Relaxed structures from a DFT study of Ga on W's site at the 1/2⟨111⟩ screw dislocation in W (Im-3m)

They can include metastable forms and reference structures, such as a clean host or a free molecule. Learned potentials proposed many of the starting structures, and made any amorphous part.

The defect in the dipole's cell (GaW692), relaxed in PBEsol with the first 510 atoms held:
693
Lattice="27.0911 -24.573 1.3645 27.0911 24.573 -1.3645 0 0 8.1959" pbc="T T T"
W 27.739 21.22 -1.048
W 14.846 12.286 -0.56
W 38.057 12.286 -0.622
W 18.725 10.058 -0.394
W 34.188 10.056 -0.444
W 18.725 14.513 -0.394
W 34.188 14.516 -0.444
W 18.73 5.598 -0.292
W 22.596 7.825 -0.271
W 30.321 7.82 -0.297
W 26.46 10.053 -0.285
W 22.595 12.285 -0.315
W 30.324 12.285 -0.341
W 26.46 14.517 -0.285
W 22.596 16.746 -0.27
W 30.321 16.75 -0.297
W 30.312 3.35 -0.165
W 26.457 5.587 -0.202
W 26.457 18.983 -0.201
W 30.312 21.222 -0.164
W 18.73 1.13 -0.056
W 9.648 3.382 -0.082
W 22.593 3.359 -0.137
W 26.447 1.117 -0.048
W 26.448 23.455 -0.047
W 9.663 7.834 0.073
W 18.719 -3.354 0.215
W 14.889 -1.138 0.218
W 13.558 5.616 0.33
W 13.552 10.061 0.293
W 4.501 -1.111 0.377
W 36.767 14.515 0.355
W 14.84 -5.6 0.491
W 8.349 1.134 0.536
W 17.436 7.83 0.506
W 32.897 7.823 0.546
W 17.432 12.285 0.46
W 32.9 12.285 0.502
W 32.897 16.749 0.546
W 38.052 -10.062 0.614
W 4.494 3.365 0.618
W 21.306 10.056 0.584
W 29.036 10.053 0.603
W 25.172 12.285 0.616
W 21.306 14.514 0.584
W 29.035 14.518 0.603
W 13.577 1.143 0.677
W 17.444 3.369 0.681
W 21.307 5.595 0.679
W 29.031 5.586 0.688
W 25.172 7.822 0.658
W 25.172 16.748 0.659
W 29.031 18.985 0.689
W 10.966 -7.831 0.756
W 10.956 -3.378 0.835
W 25.167 3.355 0.781
W 25.166 21.217 0.783
W 21.302 1.125 0.865
W 29.02 1.113 0.852
W 8.365 5.604 0.854
W 7.092 -5.594 1.009
W 29.011 -3.359 1.044
W 17.446 -1.116 1.026
W 25.157 -1.118 0.955
W 25.147 -18.984 1.107
W 25.147 -5.588 1.108
W 21.292 -3.351 1.072
W 12.257 3.415 1.137
W 12.257 7.837 1.137
W 32.874 -18.973 1.198
W 29.008 -16.746 1.177
W 25.144 -14.517 1.191
W 21.28 -12.286 1.248
W 29.009 -12.286 1.222
W 25.144 -10.054 1.192
W 21.283 -7.821 1.204
W 29.009 -7.825 1.177
W 32.874 -5.599 1.199
W 7.067 -1.116 1.246
W 32.879 -14.514 1.3
W 32.879 -10.059 1.301
W 17.422 -5.593 1.263
W 16.141 10.059 1.327
W 35.477 12.286 1.317
W 16.141 14.512 1.328
W 17.416 -10.056 1.35
W 13.556 -3.378 1.437
W 3.211 1.126 1.408
W 16.149 5.603 1.419
W 35.476 16.746 1.351
W 13.547 -12.287 1.528
W 36.758 -12.287 1.467
W 13.547 -7.831 1.515
W 20.017 7.828 1.501
W 23.884 10.054 1.53
W 31.611 10.053 1.461
W 20.015 12.285 1.454
W 27.748 12.285 1.518
W 23.884 14.516 1.531
W 31.611 14.518 1.461
W 10.935 1.141 1.594
W 7.069 3.37 1.591
W 23.882 5.591 1.617
W 31.605 5.588 1.551
W 27.747 7.82 1.56
W 27.747 16.75 1.561
W 23.882 18.98 1.618
W 31.605 18.983 1.552
W 40.643 -10.062 1.658
W 16.163 1.133 1.737
W 20.019 3.365 1.655
W 27.739 3.351 1.683
W 27.739 21.22 1.684
W 9.673 -5.6 1.781
W 23.876 1.121 1.778
W 27.728 -23.452 1.859
W 20.012 -1.111 1.896
W 27.729 -1.121 1.861
W 10.956 5.617 1.943
W 27.721 -18.98 2.021
W 27.722 -5.591 2.021
W 23.865 -3.352 1.955
W 31.585 -3.365 1.984
W 23.857 -16.751 2.078
W 31.587 -16.744 2.137
W 27.72 -14.516 2.108
W 23.856 -12.286 2.12
W 27.72 -10.055 2.108
W 23.857 -7.821 2.079
W 31.587 -7.828 2.138
W 19.999 -5.588 2.088
W 5.793 -3.355 2.058
W 16.145 -3.365 2.138
W 9.624 -1.138 2.056
W 38.057 12.286 2.11
W 31.589 -12.286 2.185
W 19.993 -10.054 2.177
W 1.929 -1.114 2.218
W 14.85 7.834 2.201
W 14.846 12.286 2.172
W 35.463 -14.513 2.311
W 16.127 -12.286 2.321
W 35.463 -10.06 2.311
W 16.128 -7.826 2.288
W 5.783 1.13 2.329
W 18.725 10.058 2.338
W 34.188 10.056 2.288
W 18.725 14.513 2.338
W 34.188 14.516 2.288
W 14.865 3.382 2.354
W 18.73 5.598 2.44
W 30.321 7.82 2.435
W 26.46 10.053 2.447
W 22.595 12.285 2.417
W 30.324 12.285 2.391
W 26.46 14.517 2.447
W 30.321 16.75 2.435
W 39.348 -12.287 2.501
W 12.256 -10.059 2.502
W 12.257 -5.603 2.502
W 12.258 -1.144 2.499
W 26.457 5.587 2.53
W 22.596 7.825 2.461
W 22.596 16.746 2.462
W 26.457 18.983 2.531
W 9.648 3.382 2.65
W 22.593 3.359 2.595
W 30.312 3.35 2.567
W 30.312 21.222 2.568
W 18.73 1.13 2.676
W 26.447 1.117 2.684
W 26.448 23.455 2.685
W 22.584 -1.114 2.787
W 30.302 -1.126 2.774
W 9.663 7.834 2.805
W 26.437 -21.217 2.856
W 8.368 -3.366 2.867
W 18.719 -3.354 2.947
W 26.438 -3.355 2.857
W 30.297 -18.976 2.959
W 26.432 -16.749 2.979
W 22.568 -14.518 3.035
W 26.432 -12.285 3.023
W 22.568 -10.053 3.035
W 26.432 -7.823 2.98
W 22.573 -5.587 2.95
W 30.297 -5.596 2.959
W 14.889 -1.138 2.95
W 13.552 10.061 3.025
W 34.168 -16.743 3.132
W 30.298 -14.515 3.054
W 18.704 -12.286 3.137
W 30.298 -10.057 3.055
W 18.707 -7.823 3.093
W 34.168 -7.831 3.133
W 4.501 -1.111 3.109
W 13.558 5.616 3.062
W 36.767 14.515 3.087
W 34.172 -12.286 3.178
W 14.84 -5.6 3.223
W 17.436 7.83 3.238
W 17.432 12.285 3.192
W 32.9 12.285 3.234
W 38.052 -14.512 3.345
W 14.837 -10.058 3.283
W 38.052 -10.062 3.346
W 8.349 1.134 3.268
W 32.897 7.823 3.278
W 21.306 10.056 3.316
W 29.036 10.053 3.335
W 25.172 12.285 3.348
W 21.306 14.514 3.316
W 29.035 14.518 3.335
W 32.897 16.749 3.278
W 13.577 1.143 3.409
W 4.494 3.365 3.35
W 17.444 3.369 3.413
W 21.307 5.595 3.411
W 29.031 5.586 3.42
W 25.172 7.822 3.39
W 25.172 16.748 3.391
W 29.031 18.985 3.421
W 10.966 -7.831 3.488
W 25.167 3.355 3.513
W 25.166 21.217 3.515
W 10.956 -3.378 3.567
W 21.302 1.125 3.597
W 29.02 1.113 3.584
W 8.365 5.604 3.586
W 7.092 -5.594 3.741
W 25.157 -1.118 3.687
W 29.011 -21.213 3.774
W 25.147 -18.984 3.839
W 25.147 -5.588 3.84
W 21.292 -3.351 3.804
W 29.011 -3.359 3.776
W 17.446 -1.116 3.758
W 32.874 -18.973 3.93
W 29.008 -16.746 3.909
W 25.144 -14.517 3.923
W 25.144 -10.054 3.924
W 21.283 -7.821 3.936
W 29.009 -7.825 3.909
W 32.874 -5.599 3.931
W 12.257 3.415 3.869
W 12.257 7.837 3.869
W 32.879 -14.514 4.032
W 21.28 -12.286 3.98
W 29.009 -12.286 3.954
W 32.879 -10.059 4.033
W 17.422 -5.593 3.995
W 7.067 -1.116 3.978
W 35.477 12.286 4.049
W 17.416 -10.056 4.082
W 3.211 1.126 4.14
W 16.141 10.059 4.059
W 16.141 14.512 4.06
W 35.476 16.746 4.083
W 36.758 -12.287 4.199
W 13.547 -7.831 4.247
W 13.556 -3.378 4.169
W 16.149 5.603 4.151
W 20.017 7.828 4.233
W 31.611 10.053 4.193
W 20.015 12.285 4.186
W 31.611 14.518 4.193
W 13.547 -12.287 4.26
W 10.935 1.141 4.326
W 7.069 3.37 4.323
W 23.882 5.591 4.349
W 31.605 5.588 4.283
W 27.747 7.82 4.292
W 23.884 10.054 4.262
W 27.748 12.285 4.25
W 23.884 14.516 4.263
W 27.747 16.75 4.293
W 31.605 18.983 4.283
W 40.643 -10.062 4.39
W 20.019 3.365 4.387
W 27.739 3.351 4.415
W 23.882 18.98 4.35
W 27.739 21.22 4.416
W 9.673 -5.6 4.513
W 16.163 1.133 4.469
W 23.876 1.121 4.51
W 27.728 -23.452 4.591
W 20.012 -1.111 4.628
W 27.729 -1.121 4.593
W 23.865 -3.352 4.687
W 31.585 -3.365 4.716
W 10.956 5.617 4.675
W 27.721 -18.98 4.753
W 23.857 -16.751 4.81
W 27.72 -14.516 4.84
W 27.72 -10.055 4.84
W 23.857 -7.821 4.811
W 19.999 -5.588 4.82
W 27.722 -5.591 4.753
W 5.793 -3.355 4.79
W 9.624 -1.138 4.788
W 38.057 12.286 4.842
W 31.587 -16.744 4.869
W 23.856 -12.286 4.852
W 31.589 -12.286 4.917
W 19.993 -10.054 4.909
W 31.587 -7.828 4.87
W 16.145 -3.365 4.87
W 14.85 7.834 4.933
W 14.846 12.286 4.904
W 35.463 -14.513 5.043
W 35.463 -10.06 5.043
W 16.128 -7.827 5.02
W 1.929 -1.114 4.95
W 34.188 10.056 5.02
W 34.188 14.516 5.02
W 16.127 -12.286 5.053
W 5.783 1.13 5.061
W 14.865 3.382 5.086
W 18.725 10.058 5.07
W 22.595 12.285 5.149
W 30.324 12.285 5.123
W 18.725 14.513 5.07
W 39.348 -12.287 5.233
W 12.256 -10.059 5.234
W 12.257 -5.603 5.234
W 12.258 -1.144 5.231
W 18.73 5.598 5.172
W 22.596 7.825 5.193
W 30.321 7.82 5.167
W 26.46 10.053 5.179
W 26.46 14.517 5.179
W 22.596 16.746 5.194
W 30.321 16.75 5.167
W 22.593 3.359 5.327
W 30.312 3.35 5.299
W 26.457 5.587 5.262
W 26.457 18.983 5.263
W 30.312 21.222 5.3
W 18.73 1.13 5.408
W 26.447 1.117 5.416
W 9.648 3.382 5.382
W 26.448 23.455 5.417
W 22.584 -1.114 5.519
W 30.302 -1.126 5.506
W 9.663 7.834 5.537
W 26.437 -21.217 5.588
W 8.368 -3.366 5.599
W 26.438 -3.355 5.589
W 30.297 -18.976 5.691
W 26.432 -16.749 5.711
W 26.432 -7.823 5.712
W 22.573 -5.587 5.682
W 30.297 -5.596 5.691
W 18.719 -3.354 5.679
W 14.889 -1.138 5.682
W 22.568 -14.518 5.767
W 30.298 -14.515 5.786
W 26.432 -12.285 5.755
W 22.568 -10.053 5.767
W 30.298 -10.057 5.786
W 18.707 -7.823 5.825
W 4.501 -1.111 5.841
W 13.558 5.616 5.794
W 13.552 10.061 5.757
W 36.767 14.515 5.819
W 34.168 -16.743 5.864
W 18.704 -12.286 5.869
W 34.172 -12.286 5.91
W 34.168 -7.831 5.865
W 17.432 12.285 5.924
W 14.837 -10.058 6.015
W 14.84 -5.6 5.955
W 8.349 1.134 6
W 17.436 7.83 5.97
W 32.897 7.823 6.01
W 21.306 10.056 6.048
W 32.9 12.285 5.966
W 21.306 14.514 6.048
W 32.897 16.749 6.01
W 38.052 -14.512 6.077
W 38.052 -10.062 6.078
W 13.577 1.143 6.141
W 4.494 3.365 6.082
W 17.444 3.369 6.145
W 21.307 5.595 6.143
W 25.172 7.822 6.122
W 29.036 10.053 6.067
W 25.172 12.285 6.08
W 29.035 14.518 6.067
W 25.172 16.748 6.123
W 10.966 -7.831 6.22
W 25.167 3.355 6.245
W 29.031 5.586 6.152
W 29.031 18.985 6.153
W 25.166 21.217 6.247
W 10.956 -3.378 6.299
W 21.302 1.125 6.329
W 29.02 1.113 6.316
W 8.365 5.604 6.318
W 25.157 -1.118 6.419
W 29.011 -21.213 6.506
W 7.092 -5.594 6.473
W 21.292 -3.351 6.536
W 29.011 -3.359 6.508
W 17.446 -1.116 6.49
W 25.147 -18.984 6.571
W 29.008 -16.746 6.641
W 29.009 -7.825 6.641
W 25.147 -5.588 6.572
W 12.257 3.415 6.601
W 12.257 7.837 6.601
W 32.874 -18.973 6.662
W 25.144 -14.517 6.655
W 21.28 -12.286 6.712
W 29.009 -12.286 6.686
W 25.144 -10.054 6.655
W 21.283 -7.821 6.668
W 17.422 -5.593 6.727
W 32.874 -5.599 6.663
W 7.067 -1.116 6.71
W 32.879 -14.514 6.764
W 17.416 -10.056 6.814
W 32.879 -10.059 6.765
W 16.141 10.059 6.791
W 35.477 12.286 6.781
W 16.141 14.512 6.792
W 35.476 16.746 6.815
W 36.758 -12.287 6.931
W 13.556 -3.378 6.901
W 3.211 1.126 6.872
W 16.149 5.603 6.883
W 31.611 10.053 6.925
W 20.015 12.285 6.918
W 31.611 14.518 6.926
W 13.547 -12.287 6.992
W 13.547 -7.831 6.979
W 31.605 5.588 7.015
W 20.017 7.828 6.965
W 27.747 7.82 7.024
W 23.884 10.054 6.994
W 27.748 12.285 6.982
W 23.884 14.516 6.995
W 27.747 16.75 7.025
W 31.605 18.983 7.016
W 40.643 -10.062 7.122
W 10.935 1.141 7.058
W 7.069 3.37 7.055
W 20.019 3.365 7.119
W 27.739 3.351 7.147
W 23.882 5.591 7.081
W 23.882 18.98 7.082
W 9.673 -5.6 7.245
W 16.163 1.133 7.201
W 23.876 1.121 7.242
W 27.728 -23.452 7.323
W 27.729 -1.121 7.325
W 23.865 -3.352 7.419
W 31.585 -3.365 7.448
W 20.012 -1.111 7.36
W 10.956 5.617 7.407
W 27.721 -18.98 7.485
W 23.857 -16.751 7.542
W 23.857 -7.821 7.543
W 27.722 -5.591 7.485
W 5.793 -3.355 7.522
W 9.624 -1.138 7.52
W 31.587 -16.744 7.601
W 27.72 -14.516 7.572
W 23.856 -12.286 7.584
W 31.589 -12.286 7.649
W 19.993 -10.054 7.641
W 27.72 -10.055 7.572
W 31.587 -7.828 7.602
W 19.999 -5.588 7.552
W 16.145 -3.365 7.602
W 1.929 -1.114 7.682
W 14.85 7.834 7.665
W 35.463 -14.513 7.775
W 16.127 -12.286 7.785
W 35.463 -10.06 7.775
W 16.128 -7.827 7.752
W 5.783 1.13 7.793
W 14.865 3.382 7.819
W 39.348 -12.287 7.966
W 12.256 -10.059 7.966
W 12.257 -5.603 7.966
W 12.258 -1.144 7.963
W 30.302 -1.126 8.238
W 26.437 -21.217 8.32
W 8.368 -3.366 8.331
W 26.438 -3.355 8.321
W 22.584 -1.114 8.251
W 30.297 -18.976 8.423
W 26.432 -16.749 8.443
W 26.432 -7.823 8.444
W 22.573 -5.587 8.414
W 30.297 -5.596 8.423
W 22.568 -14.518 8.499
W 30.298 -14.515 8.518
W 26.432 -12.285 8.487
W 22.568 -10.053 8.499
W 30.298 -10.057 8.519
W 34.168 -16.743 8.596
W 18.704 -12.286 8.601
W 34.172 -12.286 8.642
W 18.707 -7.823 8.557
W 34.168 -7.831 8.597
W 14.837 -10.058 8.748
W 38.052 -14.512 8.809
W 29.011 -21.213 9.238
W 44.516 5.597 -0.094
W 40.629 3.385 0.117
W 34.16 -3.37 0.226
W 38.029 -1.149 0.231
W 40.639 7.826 0.159
W 47.106 -3.363 0.28
W 43.222 -1.076 0.314
W 50.967 -1.123 0.41
W 36.766 5.596 0.428
W 36.767 10.056 0.359
W 47.107 1.112 0.527
W 38.047 -5.614 0.572
W 36.709 1.129 0.7
W 32.885 3.353 0.695
W 47.091 5.591 0.726
W 21.306 18.977 0.675
W 41.941 -7.832 0.829
W 43.226 3.361 0.777
W 43.218 7.824 0.931
W 41.954 -3.373 0.963
W 32.874 -1.131 0.965
W 45.819 -5.597 1.065
W 39.347 10.057 1.142
W 21.283 -16.751 1.204
W 49.681 -3.359 1.226
W 39.302 1.148 1.235
W 39.348 5.599 1.156
W 36.739 -3.382 1.28
W 45.816 -1.129 1.296
W 17.415 -14.517 1.353
W 36.754 -7.834 1.436
W 49.675 1.113 1.42
W 35.477 7.825 1.356
W 35.457 3.363 1.511
W 20.016 16.745 1.499
W 41.958 1.158 1.616
W 45.811 3.36 1.585
W 40.647 -5.612 1.684
W 31.593 1.11 1.745
W 44.526 -7.83 1.865
W 35.438 -1.136 1.906
W 41.93 5.6 1.878
W 41.928 10.055 1.923
W 23.866 -21.221 1.955
W 44.524 -3.355 2.02
W 40.654 -1.147 1.966
W 38.058 7.827 2.136
W 19.992 -14.519 2.178
W 35.455 -5.604 2.217
W 48.39 -1.125 2.223
W 38.038 3.378 2.233
W 52.247 1.117 2.32
W 44.534 1.117 2.381
W 48.383 3.349 2.436
W 34.184 5.591 2.382
W 39.348 -7.838 2.498
W 39.346 -3.413 2.49
W 34.157 1.113 2.618
W 44.508 5.585 2.634
W 43.239 -5.601 2.772
W 40.637 3.377 2.841
W 40.636 7.825 2.892
W 22.573 -18.986 2.951
W 34.16 -3.37 2.959
W 47.104 -3.364 3.013
W 38.02 -1.147 2.961
W 18.706 -16.748 3.096
W 43.25 -1.143 3.068
W 50.967 -1.123 3.143
W 36.768 10.056 3.091
W 36.766 5.598 3.162
W 38.044 -5.617 3.303
W 47.093 1.111 3.259
W 36.717 1.135 3.432
W 32.886 3.353 3.428
W 21.306 18.976 3.408
W 43.236 3.362 3.518
W 47.088 5.59 3.457
W 41.941 -7.834 3.561
W 41.951 -3.391 3.69
W 32.874 -1.131 3.698
W 43.219 7.823 3.664
W 45.819 -5.598 3.794
W 21.283 -16.751 3.936
W 39.355 5.586 3.898
W 39.348 10.057 3.874
W 36.736 -3.384 4.012
W 49.681 -3.359 3.957
W 45.821 -1.132 4.023
W 39.333 1.133 3.951
W 17.415 -14.515 4.084
W 35.477 7.824 4.089
W 36.754 -7.834 4.168
W 49.675 1.113 4.151
W 35.463 3.361 4.245
W 20.017 16.744 4.231
W 41.984 1.109 4.287
W 45.816 3.352 4.31
W 40.646 -5.617 4.418
W 31.593 1.11 4.477
W 44.526 -7.83 4.598
W 35.442 -1.135 4.638
W 41.93 5.594 4.605
W 23.865 -21.22 4.686
W 40.651 -1.182 4.681
W 41.928 10.055 4.655
W 44.531 -3.367 4.762
W 19.992 -14.518 4.911
W 38.06 7.826 4.865
W 35.455 -5.604 4.95
W 48.39 -1.126 4.956
W 38.055 3.372 4.959
W 44.526 1.109 5.122
W 52.246 1.117 5.052
W 34.185 5.59 5.114
W 39.347 -7.838 5.231
W 39.337 -3.417 5.222
W 48.385 3.351 5.168
W 34.162 1.115 5.35
W 44.516 5.596 5.366
W 43.238 -5.601 5.506
W 40.682 3.321 5.594
W 40.639 7.826 5.624
W 22.573 -18.986 5.682
W 34.16 -3.37 5.691
W 47.106 -3.363 5.746
W 38.023 -1.139 5.69
W 18.706 -16.748 5.826
W 43.251 -1.152 5.791
W 36.768 10.055 5.823
W 50.965 -1.122 5.874
W 36.768 5.595 5.893
W 38.045 -5.617 6.038
W 47.108 1.112 5.987
W 21.306 18.977 6.14
W 36.729 1.134 6.165
W 32.886 3.353 6.16
W 43.268 3.378 6.236
W 47.091 5.591 6.188
W 41.94 -7.833 6.294
W 41.947 -3.383 6.427
W 32.875 -1.131 6.429
W 43.218 7.822 6.394
W 45.818 -5.596 6.527
W 39.353 5.597 6.615
W 39.348 10.057 6.606
W 21.283 -16.75 6.668
W 36.739 -3.38 6.745
W 49.682 -3.359 6.69
W 39.378 1.123 6.681
W 17.415 -14.516 6.817
W 45.817 -1.129 6.759
W 35.478 7.824 6.82
W 36.754 -7.834 6.9
W 49.673 1.113 6.884
W 35.463 3.36 6.974
W 45.826 3.363 7.046
W 20.016 16.745 6.963
Ga 42.035 1.17 7.05
W 40.647 -5.612 7.151
W 31.593 1.111 7.209
W 44.526 -7.829 7.33
W 41.931 5.595 7.338
W 23.865 -21.221 7.418
W 35.444 -1.135 7.37
W 40.665 -1.109 7.431
W 41.928 10.056 7.387
W 44.532 -3.362 7.499
W 19.993 -14.517 7.643
W 38.06 7.825 7.598
W 35.455 -5.603 7.682
W 48.389 -1.125 7.689
W 38.044 3.37 7.692
W 52.248 1.117 7.784
W 34.184 5.59 7.846
W 44.563 1.137 7.859
W 48.385 3.351 7.902
W 39.347 -7.837 7.963
W 39.35 -3.404 7.953
W 34.158 1.115 8.079
W 43.238 -5.599 8.236
W 22.574 -18.985 8.414
W 18.706 -16.751 8.559
